Relaxed surfaces of Mg2Zr2Ag (I4/mmm)

Miller indices refer to the conventional cell with roughly a = 3.1 Å, c = 21.6 Å. A slab's termination, or an adsorbate's site, needn't be the most stable one. Unless it was free, the lattice is the bulk crystal's, which may come from another functional.

A (110) slab (4 Ag, 8 Mg and 8 Zr atoms), relaxed in RPBE:
20
Lattice="4.4793 0 0 -2.2397 10.9509 0 0 0 21.719" pbc="T T F"
Ag 0 0 7.515
Mg 2.24 1.898 7.498
Mg 0 9.053 7.498
Zr 0 4.345 7.664
Zr 2.24 6.605 7.664
Mg 0 1.907 9.688
Zr 2.24 4.346 9.721
Zr 0 6.605 9.721
Mg 2.24 9.044 9.688
Ag 2.24 0 9.802
Ag 0 0 11.917
Mg 2.24 1.907 12.031
Zr 0 4.346 11.998
Zr 2.24 6.605 11.998
Mg 0 9.044 12.031
Zr 2.24 4.345 14.055
Zr 0 6.605 14.055
Ag 2.24 0 14.204
Mg 0 1.898 14.221
Mg 2.24 9.053 14.221

A (110) slab with H added as an adsorbate (8 Ag, 1 H, 16 Mg and 16 Zr atoms), relaxed in RPBE with the first 20 atoms held:
41
Lattice="8.9587 0 0 -2.2397 10.9509 0 0 0 21.719" pbc="T T F"
Mg 2.24 1.898 6.248
Mg 6.719 1.898 6.248
Mg 0 9.053 6.248
Mg 4.479 9.053 6.248
Ag 0 0 6.265
Ag 4.479 0 6.265
Zr 0 4.345 6.414
Zr 4.479 4.345 6.414
Zr 2.24 6.605 6.414
Zr 6.719 6.605 6.414
Mg 0 1.907 8.438
Mg 4.479 1.907 8.438
Mg 2.24 9.044 8.438
Mg 6.719 9.044 8.438
Zr 2.24 4.346 8.471
Zr 6.719 4.346 8.471
Zr 0 6.605 8.471
Zr 4.479 6.605 8.471
Ag 2.24 0 8.552
Ag 6.719 0 8.552
Ag 0 0 10.662
Ag 4.479 0 10.668
Zr 4.467 4.351 10.724
Zr 2.252 6.6 10.724
Mg 2.236 1.903 10.763
Mg 6.719 1.896 10.773
Zr -0.019 4.342 10.752
Zr 6.738 6.609 10.752
Mg 4.483 9.048 10.763
Mg 0 9.055 10.773
Zr 2.236 4.354 12.784
Zr 4.483 6.597 12.784
Ag 2.246 0.022 12.935
Zr 6.743 4.414 12.914
Zr -0.024 6.537 12.914
Ag 4.473 10.929 12.935
Mg -0.008 1.888 12.95
Mg 4.48 1.902 12.966
Mg 2.239 9.049 12.966
Mg 6.727 9.063 12.95
H -1.12 5.475 14.254

A (110) slab with H added as an adsorbate (8 Ag, 1 H, 16 Mg and 16 Zr atoms), relaxed in RPBE with the first 20 atoms held:
41
Lattice="8.9587 0 0 -2.2397 10.9509 0 0 0 21.719" pbc="T T F"
Mg 2.24 1.898 6.248
Mg 6.719 1.898 6.248
Mg 0 9.053 6.248
Mg 4.479 9.053 6.248
Ag 0 0 6.265
Ag 4.479 0 6.265
Zr 0 4.345 6.414
Zr 4.479 4.345 6.414
Zr 2.24 6.605 6.414
Zr 6.719 6.605 6.414
Mg 0 1.907 8.438
Mg 4.479 1.907 8.438
Mg 2.24 9.044 8.438
Mg 6.719 9.044 8.438
Zr 2.24 4.346 8.471
Zr 6.719 4.346 8.471
Zr 0 6.605 8.471
Zr 4.479 6.605 8.471
Ag 2.24 0 8.552
Ag 6.719 0 8.552
Ag 6.714 10.94 10.632
Ag 4.482 0.009 10.674
Zr 0.002 4.315 10.744
Zr 4.477 4.327 10.741
Zr 2.266 6.618 10.719
Zr 6.694 6.623 10.709
Mg 0.005 9.061 10.747
Mg 2.239 1.889 10.782
Mg 6.718 1.895 10.78
Mg 4.475 9.049 10.772
Zr 6.734 4.346 12.806
Zr 2.221 4.356 12.812
Zr -0.01 6.639 12.751
Zr 4.493 6.578 12.799
H -0.005 4.547 12.914
Ag 0.03 10.887 12.936
Ag 4.451 10.941 12.944
Mg 0.01 1.761 12.954
Mg 4.47 1.91 12.977
Mg 2.254 9.022 12.966
Mg 6.707 9.06 12.957

A (110) slab with H added as an adsorbate (8 Ag, 1 H, 16 Mg and 16 Zr atoms), relaxed in RPBE with the first 20 atoms held:
41
Lattice="8.9587 0 0 -2.2397 10.9509 0 0 0 21.719" pbc="T T F"
Mg 2.24 1.898 6.248
Mg 6.719 1.898 6.248
Mg 0 9.053 6.248
Mg 4.479 9.053 6.248
Ag 0 0 6.265
Ag 4.479 0 6.265
Zr 0 4.345 6.414
Zr 4.479 4.345 6.414
Zr 2.24 6.605 6.414
Zr 6.719 6.605 6.414
Mg 0 1.907 8.438
Mg 4.479 1.907 8.438
Mg 2.24 9.044 8.438
Mg 6.719 9.044 8.438
Zr 2.24 4.346 8.471
Zr 6.719 4.346 8.471
Zr 0 6.605 8.471
Zr 4.479 6.605 8.471
Ag 2.24 0 8.552
Ag 6.719 0 8.552
Ag 4.49 0.007 10.643
Zr 2.234 6.619 10.635
Mg 2.23 1.88 10.736
Ag 6.708 10.91 10.7
Mg 6.729 1.909 10.789
Zr -0.057 4.349 10.753
Zr 4.541 4.344 10.751
Zr 6.723 6.605 10.801
Mg -0.004 9.046 10.789
Mg 4.483 9.034 10.787
Zr 2.251 4.302 12.752
Ag 2.193 0.054 12.935
Zr 6.708 4.403 12.87
Zr 0.274 6.542 12.885
Zr 4.211 6.563 12.874
Ag 4.53 10.941 12.948
Mg -0.029 1.941 12.975
Mg 4.508 1.886 12.955
Mg 6.73 8.943 13.009
Mg 2.231 9.184 12.961
H 2.249 6.025 13.916

A (110) slab with H added as an adsorbate (8 Ag, 1 H, 16 Mg and 16 Zr atoms), relaxed in RPBE with the first 20 atoms held:
41
Lattice="8.9587 0 0 -2.2397 10.9509 0 0 0 21.719" pbc="T T F"
Mg 2.24 1.898 6.248
Mg 6.719 1.898 6.248
Mg 0 9.053 6.248
Mg 4.479 9.053 6.248
Ag 0 0 6.265
Ag 4.479 0 6.265
Zr 0 4.345 6.414
Zr 4.479 4.345 6.414
Zr 2.24 6.605 6.414
Zr 6.719 6.605 6.414
Mg 0 1.907 8.438
Mg 4.479 1.907 8.438
Mg 2.24 9.044 8.438
Mg 6.719 9.044 8.438
Zr 2.24 4.346 8.471
Zr 6.719 4.346 8.471
Zr 0 6.605 8.471
Zr 4.479 6.605 8.471
Ag 2.24 0 8.552
Ag 6.719 0 8.552
Mg 2.236 1.93 10.743
Zr 4.459 4.336 10.706
Zr 6.696 6.603 10.702
Ag -2.223 10.932 10.719
Ag 2.25 10.941 10.669
Mg 6.733 1.894 10.762
Zr 0.015 4.371 10.763
Zr 2.231 6.616 10.769
Mg -0.003 9.043 10.767
Mg 4.499 9.048 10.8
Zr 6.685 4.347 12.749
Zr 2.239 4.357 12.802
Zr 4.496 6.568 12.794
Ag 2.272 0.091 12.869
Zr -0.159 6.682 12.877
Ag 4.508 10.938 12.947
Mg -0.007 1.926 12.972
Mg 4.498 1.917 12.961
Mg 2.255 9.044 12.961
Mg 6.774 9.014 13.07
H -1.04 7.945 14.221
